Relaxed point defects in Fe5AlSi4 (P4/mmm)

Each is one defect in a periodic cell, named by the atoms that it adds and removes. Nearby atoms may have rearranged, and its site needn't be the most stable one. Unless it was free, the lattice is the bulk crystal's, which may come from another functional.

One interstitial Ni atom (Al10Fe50NiSi40), relaxed in PBEsol with the lattice free:
101
Lattice="2.7527 -8.2771 0.009 -5.5365 -11.0465 0.0233 -13.8241 -27.5956 -13.8454" pbc="T T T"
Fe -16.625 -41.405 -13.76
Fe -16.588 -38.661 -13.802
Fe -13.853 -38.634 -13.789
Fe -16.573 -35.924 -13.768
Fe -13.83 -35.885 -13.81
Fe -13.816 -33.14 -13.8
Fe -13.778 -30.302 -13.764
Fe -13.816 -27.608 -13.831
Fe -16.652 -44.237 -13.733
Si -15.215 -42.789 -12.371
Si -15.217 -40.028 -12.424
Si -15.21 -37.27 -12.408
Si -12.456 -37.248 -12.42
Si -15.206 -34.513 -12.433
Si -12.462 -34.536 -12.405
Si -15.211 -31.755 -12.393
Si -12.443 -31.745 -12.404
Si -12.422 -28.957 -12.411
Si -12.426 -26.244 -12.433
Fe -13.833 -38.645 -11.095
Fe -13.829 -35.888 -11.094
Fe -16.585 -33.127 -11.11
Fe -13.827 -33.129 -11.1
Fe -11.059 -33.128 -11.096
Fe -13.826 -30.363 -11.1
Fe -11.054 -30.36 -11.095
Fe -13.816 -27.607 -11.104
Fe -11.052 -27.601 -11.107
Fe -11.049 -24.843 -11.108
Si -12.448 -37.269 -9.666
Si -12.441 -34.5 -9.666
Si -12.439 -31.739 -9.674
Si -9.68 -31.744 -9.67
Si -12.437 -28.986 -9.673
Si -9.676 -28.978 -9.685
Si -12.429 -26.215 -9.682
Si -9.67 -26.219 -9.679
Si -9.665 -23.461 -9.695
Si -9.661 -20.693 -9.69
Fe -11.045 -22.077 -8.454
Fe -11.064 -33.118 -8.419
Fe -11.058 -30.359 -8.427
Fe -13.815 -27.604 -8.431
Fe -11.057 -27.603 -8.434
Fe -8.293 -27.603 -8.435
Fe -11.041 -24.829 -8.433
Fe -8.277 -24.834 -8.443
Fe -8.28 -22.072 -8.45
Fe -8.28 -19.314 -8.442
Al -9.639 -23.421 -6.958
Al -6.897 -15.174 -6.999
Al -9.682 -31.717 -6.924
Al -9.684 -29.002 -6.935
Al -9.662 -26.22 -6.948
Al -6.903 -26.213 -6.944
Al -6.898 -23.458 -6.92
Al -9.659 -20.708 -6.931
Al -6.906 -20.689 -6.941
Al -6.903 -17.93 -6.925
Fe -8.333 -27.654 -5.457
Fe -5.436 -13.705 -5.523
Fe -8.304 -24.819 -5.428
Fe -8.277 -22.082 -5.394
Fe -5.551 -22.035 -5.443
Fe -8.265 -19.34 -5.43
Fe -5.526 -19.306 -5.403
Fe -5.488 -16.574 -5.443
Fe -5.507 -11.033 -5.407
Fe -8.273 -16.552 -5.345
Si -6.749 -14.999 -4.525
Si -7.023 -26.337 -4.378
Si -4.151 -20.672 -4.156
Si -4.13 -15.169 -4.19
Si -4.115 -9.672 -4.165
Si -6.915 -23.464 -4.099
Si -6.911 -20.694 -4.134
Si -6.9 -17.945 -4.107
Si -4.121 -17.949 -4.138
Si -4.136 -12.404 -4.144
Ni -7.466 -15.817 -2.811
Fe -5.589 -21.932 -2.685
Fe -5.525 -19.275 -2.679
Fe -5.303 -16.6 -2.694
Fe -2.644 -16.519 -2.697
Fe -0.654 -14.417 -2.671
Fe -5.645 -13.874 -2.714
Fe -2.935 -13.774 -2.696
Fe -5.518 -11.056 -2.694
Fe -2.768 -11.098 -2.695
Fe -2.694 -8.408 -2.695
Si -1.376 -12.451 -1.399
Si -1.384 -6.876 -1.412
Si -4.166 -20.677 -1.329
Si -4.119 -17.968 -1.331
Si -4.148 -15.183 -1.311
Si -4.173 -12.429 -1.342
Si -4.122 -9.708 -1.344
Si -1.386 -9.668 -1.327
Si -1.524 -15.347 -1.032
Si -1.268 -4.016 -1.045
Fe -2.78 -5.554 0.001
